Relaxed structures from a DFT study of B substituting for Si at the coincidence interface of B20 CoSi(001) with O-terminated α-quartz SiO2(0001)

They can include metastable forms and reference structures, such as a clean host or a free molecule. Learned potentials proposed many of the starting structures, and made any amorphous part.

A slab (BCo81O84Si115, net moment 17.1 μB), relaxed in r2SCAN with the first 53 atoms held:
281
Lattice="8.7644 0 0 -4.3822 17.5288 0 0 0 35.24" pbc="T T F"
Si 1.779 1.91 15.223
Si 1.935 6.838 15.227
Si 5.923 9.866 15.174
Si 1.665 12.05 15.224
Si -2.712 14.77 15.237
Si 5.79 0.029 15.268
Si 5.902 5.007 15.296
O 5.599 11.293 15.894
O 2.257 5.487 15.989
O 2.32 0.68 16.086
O -2.026 13.551 16.119
O 5.605 1.396 16.151
O 0.958 2.953 16.174
O -3.425 15.816 16.23
O 1.158 16.252 16.186
O 5.63 6.295 16.271
O 6.083 8.739 16.335
O 1.351 13.187 16.349
O 1.503 8 16.36
O 1.635 10.843 16.373
O 6.093 3.86 16.478
Si -2.283 12.115 17.011
Si 5.41 2.585 17.376
Si 5.689 7.503 17.513
Co 2.191 9.478 17.699
Si 1.246 11.928 17.727
Si 1.324 3.064 17.773
Si 1.353 16.142 17.834
Si -3.097 16.15 17.826
Co 2.169 0.791 17.932
Co 6.529 5.221 17.875
Co 2.159 5.287 17.875
Si 1.224 7.343 17.906
Co -2.199 9.685 18.043
Co 2.145 14.01 18.05
Co 6.538 0.801 18.093
Co -2.212 14.024 18.121
Si -0.047 0.686 18.599
Si -0.047 5.081 18.567
Si -0.059 9.455 18.641
Si 4.325 13.792 18.649
Co 3.506 2.916 18.703
Si 4.292 5.077 18.677
Si 4.324 9.534 18.676
Co -0.844 11.763 18.687
Si 4.316 0.619 18.761
Co 7.871 2.94 18.836
Co -0.959 7.318 18.767
Co 3.523 7.393 18.766
Si -0.055 13.936 18.759
Co 3.342 11.687 18.855
Co -0.933 16.084 18.909
Co 3.48 16.097 18.883
O 3.844 3.494 6.537
O -0.759 5.771 6.502
O 3.69 8.118 6.612
O -0.444 11.122 6.561
O -0.389 16.175 6.607
O 7.13 1.283 6.725
O 3.471 12.952 6.71
O 6.384 2.271 7.752
O 1.079 4.445 7.754
O 1.14 9.523 7.782
O 2.355 15.03 7.895
O 2.38 5.024 8.036
Si -0.19 5.531 7.994
O 1.039 14.418 8.021
Si 3.525 3.781 8.1
Si 3.524 8.789 8.071
O 2.447 10.085 8.076
Si -0.08 10.65 8.059
Si 3.442 13.761 8.104
Si -0.116 15.638 8.1
Si 7.635 1.365 8.263
O 4.83 14.46 8.539
O 0.285 1.997 8.62
O 4.854 9.466 8.68
O 0.423 6.81 8.76
O -1.326 9.938 8.791
O -1.36 14.913 8.825
O 2.883 2.528 8.907
O 4.749 4.413 8.94
O 7.406 4.907 8.921
O 2.998 7.631 9.074
O 0.457 11.794 9.058
O 0.416 16.818 9.072
O 7.342 0.172 9.296
O 2.977 12.816 9.332
Si 6.136 9.56 9.647
Si -2.729 14.596 9.599
Si 1.5 2.198 9.67
Si 6.109 4.523 9.796
Si 1.608 7.197 9.773
Si 1.657 12.222 10.036
Si 1.653 17.112 10.054
O 6.429 8.149 10.385
O -2.52 13.223 10.432
O 1.638 0.841 10.513
O 6.428 3.105 10.526
O 1.1 8.462 10.643
O 1.168 3.41 10.686
O -3.099 15.756 10.66
O 1.893 5.976 10.791
O 5.815 10.654 10.801
O 2.117 15.767 10.814
O 2.127 10.934 10.896
O 5.866 5.638 10.951
O 5.539 0.688 11.13
O 1.072 13.332 11.068
Si -2.837 12.089 11.517
Si -2.987 17.122 11.492
Si 1.471 4.673 11.627
Si 6.085 7.112 11.561
Si 1.51 9.65 11.632
Si 5.984 2.117 11.729
Si 1.546 14.664 11.841
O 4.736 7.595 12.315
O 4.553 12.427 12.311
O 0.133 10.053 12.371
O 4.405 17.282 12.362
O 4.735 2.75 12.52
O 0.103 4.933 12.456
O -1.695 17.077 12.461
O 2.693 4.413 12.646
O -1.656 12.009 12.64
O 0.275 15.274 12.616
O 7.243 1.904 12.726
O -1.481 7.05 12.664
O 2.619 9.181 12.7
O 2.723 14.293 12.889
Si 8.182 0.796 13.449
Si 3.84 8.4 13.373
Si -0.637 11.012 13.386
Si -0.649 16.324 13.413
Si 3.78 3.597 13.492
Si -0.537 6.008 13.468
Si 3.833 13.283 13.465
O 0.701 1.518 14.086
O 0.283 17.454 14.11
O 0.656 6.79 14.221
O 4.749 9.493 14.164
O 0.44 11.907 14.206
O 4.72 4.654 14.304
O 4.941 14.137 14.267
O -1.429 10.051 14.431
O 3.053 2.634 14.542
O 3.243 7.378 14.458
O 3.067 12.247 14.476
O -1.493 15.45 14.474
O 7.266 0.055 14.584
O 7.303 5.211 14.552
Co 1.252 2.033 20.023
Si 6.477 4.248 20.007
Si 2.148 4.277 20.017
Co 5.621 6.395 20.032
Si 2.137 8.649 20.029
Co 1.223 10.752 19.995
Co 5.622 2.05 20.085
Co 1.258 6.405 20.054
Si 6.483 8.628 20.069
Co 5.624 10.806 20.119
Si -2.288 12.99 20.099
Si 2.109 13.036 20.116
Co -3.169 15.18 20.122
Si -2.281 17.413 20.115
Si 2.131 17.414 20.125
Co 1.238 15.19 20.17
Si 3.478 2.074 20.884
Si 7.875 2.07 20.9
Co 4.375 4.194 20.945
Si -0.89 6.44 20.858
Si 3.493 6.447 20.875
Si -0.913 10.83 20.863
Si 3.488 10.825 20.915
Si 3.488 15.205 20.949
Co 0.024 4.188 20.965
Co 0.009 8.588 20.968
Co 4.386 8.582 20.977
Co 0.007 12.947 21
Co 4.359 12.951 21.039
Si -0.918 15.202 20.968
Co 0.01 17.351 21.041
Co 4.374 17.357 21.032
Co 2.164 0.759 22.25
Co 2.181 5.113 22.216
Co 6.568 5.114 22.18
Co -2.211 9.501 22.23
Co 2.183 9.522 22.213
Co 6.571 0.761 22.269
Si 1.311 2.883 22.3
Si 5.668 2.89 22.289
Si 1.313 7.249 22.265
Si 5.696 7.25 22.275
Si 1.291 11.634 22.314
Si 5.699 11.643 22.337
Co -2.224 13.88 22.274
Co 2.191 13.884 22.284
Si -3.1 16.021 22.344
Si 1.294 16.032 22.372
Co 7.791 2.954 23.149
Si -0.071 5.085 23.082
Si 4.315 5.067 23.089
Co -0.937 7.313 23.125
Co 3.454 7.299 23.128
Si 4.328 9.45 23.122
Si -0.088 9.469 23.098
Si -0.078 13.841 23.13
Si -0.072 0.699 23.163
Si 4.272 0.691 23.172
Co 3.442 2.927 23.168
Co -0.935 11.681 23.184
Co 3.417 11.71 23.2
Si 4.319 13.833 23.18
Co -0.978 16.106 23.178
Co 3.419 16.084 23.211
Co 5.605 2.009 24.413
Co 1.253 6.377 24.403
Co 5.638 6.374 24.409
Si 2.161 8.602 24.437
Co 1.286 10.717 24.418
Co 1.242 2.021 24.454
Si 2.126 4.236 24.489
Si 6.513 4.263 24.523
Si 6.527 8.617 24.506
Co 5.635 10.758 24.472
Co 1.295 15.127 24.469
Co -3.171 15.153 24.501
Si -2.249 12.99 24.571
Si -2.288 17.382 24.614
Si 2.101 17.377 24.621
Si 2.138 12.963 24.655
Si -0.947 15.148 25.184
Si 3.472 2.072 25.343
Si 7.88 2.113 25.294
Co -0.004 4.243 25.326
Co 4.38 4.218 25.337
Si 3.53 6.436 25.307
Si -0.868 6.458 25.305
Co 4.404 8.54 25.338
Co 0.008 8.598 25.288
Co -0.043 13.03 25.314
Si 3.515 10.823 25.362
Si -0.779 10.86 25.433
Co 4.403 12.95 25.431
Si 3.498 15.135 25.41
Co 4.31 17.389 25.36
Co -0.037 17.354 25.452
Co 2.249 9.424 26.546
Co 6.488 1.007 26.631
Co 2.179 5.153 26.575
Co 6.563 5.203 26.612
Si 1.313 7.326 26.62
Co -2.162 9.502 26.609
Co 2.145 0.794 26.71
Co 1.159 11.486 26.84
Co -2.183 13.891 26.768
Si 1.258 2.968 26.881
Si 5.672 7.291 26.94
Si 5.751 11.581 26.91
Co 2.178 13.699 26.875
Co 2.181 16.281 26.86
Si 5.632 3.086 27.006
Co 0.221 15.144 27.033
Co -3.842 16.07 27.302
Si -0.112 0.868 27.441
Co 7.844 3.021 27.441
Si -1.567 16.305 27.389
Si 4.382 0.893 27.509
Co 3.438 3.014 27.472
Si 4.31 5.163 27.527
Co 3.421 7.294 27.486
Co -0.83 7.352 27.485
Si 4.384 9.413 27.53
Si -0.035 9.498 27.524
Co 3.506 11.539 27.516
Si -0.068 5.099 27.583
Si -0.232 13.035 27.608
Si 4.52 13.552 27.719
B 3.254 15.085 27.771
Si 1.611 6.352 28.743
Si 1.964 10.378 28.737

A slab (BCo81O84Si115, net moment 18.4 μB), relaxed in r2SCAN with the first 53 atoms held:
281
Lattice="8.7644 0 0 -4.3822 17.5288 0 0 0 35.24" pbc="T T F"
Si 1.779 1.91 15.223
Si 1.935 6.838 15.227
Si 5.923 9.866 15.174
Si 1.665 12.05 15.224
Si -2.712 14.77 15.237
Si 5.79 0.029 15.268
Si 5.902 5.007 15.296
O 5.599 11.293 15.894
O 2.257 5.487 15.989
O 2.32 0.68 16.086
O -2.026 13.551 16.119
O 5.605 1.396 16.151
O 0.958 2.953 16.174
O -3.425 15.816 16.23
O 1.158 16.252 16.186
O 5.63 6.295 16.271
O 6.083 8.739 16.335
O 1.351 13.187 16.349
O 1.503 8 16.36
O 1.635 10.843 16.373
O 6.093 3.86 16.478
Si -2.283 12.115 17.011
Si 5.41 2.585 17.376
Si 5.689 7.503 17.513
Co 2.191 9.478 17.699
Si 1.246 11.928 17.727
Si 1.324 3.064 17.773
Si 1.353 16.142 17.834
Si -3.097 16.15 17.826
Co 2.169 0.791 17.932
Co 6.529 5.221 17.875
Co 2.159 5.287 17.875
Si 1.224 7.343 17.906
Co -2.199 9.685 18.043
Co 2.145 14.01 18.05
Co 6.538 0.801 18.093
Co -2.212 14.024 18.121
Si -0.047 0.686 18.599
Si -0.047 5.081 18.567
Si -0.059 9.455 18.641
Si 4.325 13.792 18.649
Co 3.506 2.916 18.703
Si 4.292 5.077 18.677
Si 4.324 9.534 18.676
Co -0.844 11.763 18.687
Si 4.316 0.619 18.761
Co 7.871 2.94 18.836
Co -0.959 7.318 18.767
Co 3.523 7.393 18.766
Si -0.055 13.936 18.759
Co 3.342 11.687 18.855
Co -0.933 16.084 18.909
Co 3.48 16.097 18.883
O 3.846 3.495 6.538
O -0.758 5.771 6.502
O 3.691 8.119 6.611
O -0.444 11.12 6.56
O -0.388 16.175 6.608
O 7.13 1.285 6.724
O 3.473 12.954 6.708
O 6.383 2.271 7.753
O 1.078 4.444 7.756
O 1.139 9.522 7.784
O 2.353 15.028 7.891
O 2.379 5.024 8.033
Si -0.19 5.531 7.994
O 1.037 14.417 8.025
Si 3.524 3.782 8.1
Si 3.524 8.789 8.07
O 2.446 10.085 8.075
Si -0.081 10.649 8.059
Si 3.441 13.761 8.103
Si -0.117 15.638 8.101
Si 7.635 1.365 8.263
O 4.828 14.461 8.54
O 0.284 1.997 8.622
O 4.853 9.467 8.681
O 0.422 6.81 8.761
O -1.327 9.937 8.791
O -1.363 14.914 8.825
O 2.882 2.529 8.906
O 4.748 4.414 8.942
O 7.404 4.907 8.921
O 2.998 7.631 9.073
O 0.456 11.794 9.058
O 0.415 16.817 9.073
O 7.341 0.171 9.295
O 2.976 12.815 9.33
Si 6.135 9.56 9.648
Si -2.731 14.595 9.6
Si 1.5 2.197 9.671
Si 6.109 4.524 9.797
Si 1.609 7.196 9.774
Si 1.656 12.221 10.036
Si 1.652 17.112 10.054
O 6.428 8.148 10.385
O -2.521 13.222 10.432
O 1.639 0.839 10.512
O 6.428 3.105 10.526
O 1.101 8.459 10.646
O 1.168 3.408 10.689
O -3.101 15.755 10.662
O 1.895 5.973 10.788
O 5.815 10.653 10.802
O 2.117 15.766 10.814
O 2.127 10.933 10.895
O 5.866 5.637 10.953
O 5.54 0.688 11.131
O 1.072 13.332 11.068
Si -2.838 12.088 11.517
Si -2.987 17.122 11.492
Si 1.47 4.673 11.628
Si 6.084 7.112 11.562
Si 1.509 9.65 11.633
Si 5.983 2.118 11.73
Si 1.545 14.664 11.841
O 4.733 7.596 12.314
O 4.552 12.427 12.311
O 0.132 10.053 12.37
O 4.404 17.284 12.361
O 4.733 2.751 12.518
O 0.101 4.936 12.453
O -1.696 17.076 12.461
O 2.691 4.414 12.649
O -1.656 12.009 12.64
O 0.275 15.274 12.616
O 7.242 1.905 12.728
O -1.483 7.051 12.667
O 2.618 9.183 12.703
O 2.723 14.293 12.889
Si 8.181 0.797 13.449
Si 3.839 8.401 13.373
Si -0.637 11.013 13.386
Si -0.65 16.324 13.413
Si 3.779 3.597 13.492
Si -0.538 6.009 13.468
Si 3.833 13.283 13.465
O 0.702 1.519 14.086
O 0.283 17.454 14.11
O 0.656 6.791 14.221
O 4.749 9.492 14.164
O 0.44 11.906 14.206
O 4.72 4.654 14.304
O 4.942 14.137 14.266
O -1.428 10.052 14.431
O 3.054 2.634 14.542
O 3.243 7.378 14.458
O 3.067 12.247 14.476
O -1.493 15.45 14.475
O 7.266 0.055 14.584
O 7.304 5.211 14.552
Co 1.251 2.031 20.024
Si 6.475 4.246 20.003
Si 2.147 4.276 20.014
Co 5.621 6.396 20.028
Si 2.137 8.65 20.027
Co 1.223 10.75 19.996
Co 5.62 2.047 20.087
Co 1.257 6.408 20.05
Si 6.483 8.629 20.066
Co 5.625 10.807 20.121
Si -2.287 12.991 20.101
Si 2.109 13.037 20.117
Co -3.169 15.18 20.124
Si -2.281 17.412 20.118
Si 2.13 17.413 20.127
Co 1.238 15.19 20.173
Si 3.476 2.073 20.885
Si 7.874 2.069 20.901
Co 4.374 4.193 20.942
Si -0.891 6.437 20.853
Si 3.493 6.446 20.869
Si -0.91 10.833 20.863
Si 3.487 10.826 20.915
Co 0.024 4.187 20.96
Co 0.008 8.588 20.97
Co 4.388 8.584 20.974
Co 0.008 12.946 21.004
Co 4.359 12.951 21.042
Si -0.918 15.204 20.972
Si 3.487 15.205 20.951
Co 0.008 17.351 21.047
Co 4.374 17.355 21.037
Co 2.181 5.112 22.208
Co 6.566 5.111 22.171
Co -2.2 9.502 22.227
Co 2.178 9.521 22.213
Co 2.163 0.759 22.256
Co 6.569 0.763 22.273
Si 1.308 2.883 22.3
Si 5.666 2.891 22.289
Si 1.313 7.246 22.259
Si 5.699 7.249 22.267
Si 1.288 11.63 22.321
Si 5.7 11.645 22.337
Co -2.221 13.878 22.278
Co 2.19 13.881 22.287
Si -3.097 16.02 22.35
Si 1.294 16.032 22.378
Co 7.789 2.953 23.147
Si -0.07 5.089 23.071
Si 4.316 5.075 23.082
Co -0.935 7.311 23.116
Co 3.457 7.304 23.108
Si -0.083 9.454 23.117
Si 4.326 9.451 23.113
Si -0.077 13.844 23.137
Si -0.076 0.695 23.171
Si 4.27 0.694 23.18
Co 3.441 2.931 23.167
Co -0.929 11.679 23.189
Co 3.413 11.7 23.202
Si 4.32 13.831 23.184
Co -0.976 16.11 23.193
Co 3.418 16.077 23.213
Co 5.6 2.019 24.417
Co 1.264 6.385 24.397
Co 5.645 6.384 24.398
Si 2.158 8.576 24.434
Co 1.282 10.702 24.439
Co 1.233 2.028 24.454
Si 2.126 4.245 24.481
Si 6.509 4.274 24.515
Si 6.541 8.613 24.496
Co 5.629 10.755 24.46
Co 1.293 15.131 24.479
Co -3.16 15.158 24.503
Si -2.249 12.998 24.576
Si 2.134 12.957 24.642
Si -2.296 17.387 24.63
Si 2.097 17.392 24.613
Si -0.935 15.153 25.208
Si 3.466 2.095 25.345
Si 7.867 2.116 25.299
Co -0.016 4.241 25.293
Co 4.381 4.242 25.324
Si -0.84 6.467 25.303
Si 3.518 6.455 25.279
Co 0.051 8.544 25.333
Co 4.407 8.563 25.318
Co -0.04 13.033 25.325
Si 3.494 10.8 25.379
Si -0.798 10.864 25.392
Co 4.395 12.923 25.415
Si 3.521 15.119 25.422
Co 4.295 17.4 25.376
Co -0.04 17.362 25.474
B 1.405 7.214 26.398
Co 2.109 5.21 26.53
Co 2.179 9.355 26.531
Co 6.567 5.246 26.61
Co -2.18 9.508 26.578
Co 2.136 0.824 26.715
Co 6.471 1.023 26.654
Co 2.16 13.718 26.847
Co -2.21 13.914 26.782
Co 2.198 16.29 26.797
Si 1.242 3.009 26.9
Si 5.684 7.321 26.914
Co 1.128 11.462 26.897
Si 5.741 11.61 26.938
Si 5.617 3.127 27.008
Co 0.212 15.158 27.094
Co -3.916 16.042 27.337
Si -0.123 0.88 27.445
Co 7.831 3.065 27.445
Co 3.382 7.351 27.388
Si -1.633 16.305 27.377
Si 4.353 0.946 27.508
Co 3.416 3.068 27.458
Si -0.031 5.156 27.466
Si 4.244 5.22 27.495
Co -0.672 7.381 27.499
Si 4.395 9.434 27.495
Si -0.126 9.617 27.461
Co 3.503 11.536 27.522
Si -0.265 13.035 27.604
Si 4.426 13.627 27.644
Si 1.457 7.909 28.477
Si 2.879 15.206 28.606
Si 2.023 10.322 28.729

A slab (Co81O84Si116, net moment 18.3 μB), relaxed in r2SCAN with the first 53 atoms held:
281
Lattice="8.7644 0 0 -4.3822 17.5288 0 0 0 35.24" pbc="T T F"
Si 1.779 1.91 15.223
Si 1.935 6.838 15.227
Si 5.923 9.866 15.174
Si 1.665 12.05 15.224
Si -2.712 14.77 15.237
Si 5.79 0.029 15.268
Si 5.902 5.007 15.296
O 5.599 11.293 15.894
O 2.257 5.487 15.989
O 2.32 0.68 16.086
O -2.026 13.551 16.119
O 5.605 1.396 16.151
O 0.958 2.953 16.174
O -3.425 15.816 16.23
O 1.158 16.252 16.186
O 5.63 6.295 16.271
O 6.083 8.739 16.335
O 1.351 13.187 16.349
O 1.503 8 16.36
O 1.635 10.843 16.373
O 6.093 3.86 16.478
Si -2.283 12.115 17.011
Si 5.41 2.585 17.376
Si 5.689 7.503 17.513
Co 2.191 9.478 17.699
Si 1.246 11.928 17.727
Si 1.324 3.064 17.773
Si 1.353 16.142 17.834
Si -3.097 16.15 17.826
Co 2.169 0.791 17.932
Co 6.529 5.221 17.875
Co 2.159 5.287 17.875
Si 1.224 7.343 17.906
Co -2.199 9.685 18.043
Co 2.145 14.01 18.05
Co 6.538 0.801 18.093
Co -2.212 14.024 18.121
Si -0.047 0.686 18.599
Si -0.047 5.081 18.567
Si -0.059 9.455 18.641
Si 4.325 13.792 18.649
Co 3.506 2.916 18.703
Si 4.292 5.077 18.677
Si 4.324 9.534 18.676
Co -0.844 11.763 18.687
Si 4.316 0.619 18.761
Co 7.871 2.94 18.836
Co -0.959 7.318 18.767
Co 3.523 7.393 18.766
Si -0.055 13.936 18.759
Co 3.342 11.687 18.855
Co -0.933 16.084 18.909
Co 3.48 16.097 18.883
O 3.845 3.489 6.539
O -0.763 5.775 6.508
O 3.69 8.121 6.614
O -0.444 11.11 6.557
O -0.421 16.076 6.575
O 7.14 1.27 6.732
O 3.516 12.855 6.78
O 1.089 4.452 7.749
O 6.396 2.265 7.755
O 1.149 9.531 7.794
O 1.084 14.443 7.927
O 2.405 15.056 7.937
O 2.389 5.029 8.036
Si -0.183 5.534 7.995
Si 3.532 3.786 8.101
Si 3.533 8.798 8.072
O 2.457 10.096 8.079
Si -0.073 10.658 8.059
Si 3.467 13.759 8.113
Si -0.1 15.625 8.087
Si 7.65 1.364 8.268
O 4.853 14.473 8.533
O 0.3 2 8.616
O 4.866 9.471 8.677
O 0.432 6.814 8.758
O -1.314 9.95 8.803
O -1.334 14.919 8.847
O 2.894 2.534 8.914
O 4.758 4.42 8.935
O 7.416 4.909 8.925
O 0.468 11.816 9.043
O 0.449 16.808 9.042
O 3.005 7.642 9.076
O 7.363 0.179 9.312
O 2.985 12.824 9.344
Si 6.143 9.567 9.65
Si -2.714 14.601 9.604
Si 1.509 2.202 9.673
Si 6.116 4.529 9.797
Si 1.616 7.2 9.773
Si 1.66 12.227 10.037
Si 1.664 17.112 10.048
O 6.435 8.156 10.388
O -2.513 13.227 10.436
O 1.643 0.845 10.516
O 6.429 3.111 10.527
O 1.102 8.458 10.65
O 1.17 3.413 10.688
O -3.093 15.76 10.662
O 1.904 5.976 10.787
O 5.814 10.659 10.804
O 2.119 15.774 10.826
O 5.869 5.644 10.95
O 2.119 10.935 10.894
O 5.53 0.692 11.111
O 1.072 13.34 11.064
Si -2.837 12.093 11.52
Si -2.985 17.126 11.494
Si 1.472 4.678 11.627
Si 6.084 7.118 11.562
Si 1.506 9.651 11.634
Si 5.978 2.116 11.723
Si 1.544 14.668 11.845
O 4.729 7.602 12.308
O 4.55 12.432 12.308
O 0.1 4.946 12.447
O 0.127 10.055 12.368
O 4.407 17.283 12.363
O 4.729 2.75 12.513
O -1.695 17.081 12.465
O -1.659 12.012 12.646
O 0.271 15.273 12.617
O 7.234 1.896 12.723
O 2.688 4.416 12.653
O -1.488 7.056 12.672
O 2.615 9.19 12.707
O 2.718 14.293 12.895
Si 8.18 0.797 13.449
Si 3.837 8.404 13.372
Si -0.639 11.014 13.387
Si -0.65 16.326 13.415
Si 3.778 3.596 13.491
Si -0.54 6.012 13.468
Si 3.831 13.284 13.467
O 0.698 1.522 14.086
O 0.285 17.455 14.109
O 0.655 6.792 14.223
O 4.75 9.492 14.163
O 0.442 11.906 14.205
O 4.721 4.652 14.303
O 4.942 14.137 14.266
O -1.428 10.052 14.433
O 3.054 2.632 14.541
O 3.242 7.378 14.456
O 3.068 12.246 14.477
O -1.493 15.452 14.476
O 7.267 0.055 14.585
O 7.304 5.21 14.551
Co 1.252 2.032 20.022
Si 6.476 4.248 20.004
Si 2.147 4.278 20.014
Co 5.62 6.397 20.031
Si 2.136 8.65 20.03
Co 1.224 10.75 19.997
Co 5.622 2.049 20.084
Co 1.259 6.41 20.05
Si 6.483 8.629 20.069
Co 5.623 10.806 20.122
Si -2.288 12.989 20.1
Si 2.109 13.035 20.118
Co -3.168 15.18 20.122
Si -2.28 17.412 20.116
Si 2.131 17.413 20.125
Co 1.239 15.189 20.171
Si 3.478 2.074 20.882
Si 7.876 2.07 20.899
Co 4.375 4.194 20.943
Si -0.889 6.44 20.854
Si 3.492 6.448 20.873
Si -0.911 10.831 20.864
Si 3.485 10.825 20.919
Si 3.488 15.204 20.949
Co 0.023 4.188 20.957
Co 0.008 8.59 20.971
Co 4.384 8.584 20.98
Co 0.008 12.945 21.004
Co 4.358 12.949 21.041
Si -0.917 15.203 20.969
Co 0.009 17.351 21.043
Co 4.376 17.356 21.033
Co 2.184 5.112 22.211
Co 6.565 5.114 22.173
Co -2.207 9.504 22.231
Co 2.176 9.521 22.225
Co 2.165 0.76 22.251
Co 6.571 0.763 22.268
Si 1.31 2.883 22.295
Si 5.668 2.892 22.286
Si 1.314 7.249 22.26
Si 5.694 7.25 22.272
Si 1.288 11.63 22.326
Si 5.699 11.646 22.338
Co -2.22 13.878 22.274
Co 2.191 13.881 22.286
Si -3.095 16.02 22.344
Si 1.296 16.032 22.373
Co 7.791 2.952 23.143
Si -0.072 5.086 23.066
Si 4.316 5.072 23.086
Co -0.939 7.316 23.116
Co 3.452 7.304 23.127
Si 4.323 9.45 23.124
Si -0.085 9.464 23.111
Si -0.076 13.847 23.134
Si -0.074 0.696 23.165
Si 4.274 0.693 23.175
Co 3.446 2.925 23.163
Co -0.929 11.681 23.191
Co 3.412 11.702 23.208
Si 4.321 13.832 23.181
Co -0.973 16.11 23.185
Co 3.421 16.078 23.205
Co 1.238 2.026 24.449
Co 5.607 2.017 24.413
Co 1.257 6.368 24.385
Co 5.644 6.383 24.407
Si 2.129 4.232 24.467
Si 6.511 4.267 24.516
Si 2.156 8.587 24.456
Si 6.528 8.618 24.502
Co 1.28 10.708 24.457
Co 5.628 10.759 24.464
Co 1.297 15.136 24.475
Co -3.156 15.161 24.495
Si -2.245 13.006 24.572
Si 2.137 12.964 24.645
Si -2.292 17.387 24.619
Si 2.104 17.393 24.605
Si -0.931 15.162 25.204
Si 3.473 2.083 25.343
Si 7.876 2.115 25.295
Co -0.013 4.241 25.299
Co 4.388 4.226 25.331
Si 3.543 6.441 25.308
Si -0.88 6.465 25.283
Co 0.013 8.57 25.317
Co 4.403 8.557 25.35
Co -0.041 13.047 25.321
Si 3.506 10.814 25.382
Si -0.802 10.881 25.41
Co 4.403 12.937 25.415
Si 3.527 15.131 25.412
Co 4.3 17.4 25.367
Co -0.033 17.36 25.462
Co 2.175 5.126 26.539
Co 6.482 1.019 26.645
Co 6.565 5.23 26.617
Si 1.314 7.179 26.626
Co 2.212 9.398 26.575
Co -2.168 9.52 26.591
Co 2.139 0.813 26.707
Co 2.168 13.739 26.84
Co -2.201 13.933 26.778
Co 2.204 16.293 26.796
Si 1.251 2.98 26.904
Si 5.687 7.321 26.936
Co 1.114 11.495 26.892
Si 5.762 11.628 26.94
Si 5.627 3.106 27.012
Co 0.217 15.172 27.092
Co -3.909 16.048 27.335
Si -0.12 0.867 27.443
Co 7.842 3.051 27.449
Si -1.63 16.305 27.382
Si 4.364 0.91 27.506
Co 3.433 3.03 27.471
Si -0.035 5.134 27.477
Si 4.282 5.184 27.526
Co 3.436 7.355 27.499
Si 4.417 9.465 27.52
Si -0.08 9.588 27.464
Co 3.536 11.578 27.516
Co -0.771 7.386 27.554
Si -0.271 13.053 27.605
Si 4.442 13.655 27.641
Si 2.889 15.223 28.611
Si 2.017 10.498 28.721
Si 1.596 8.158 28.826
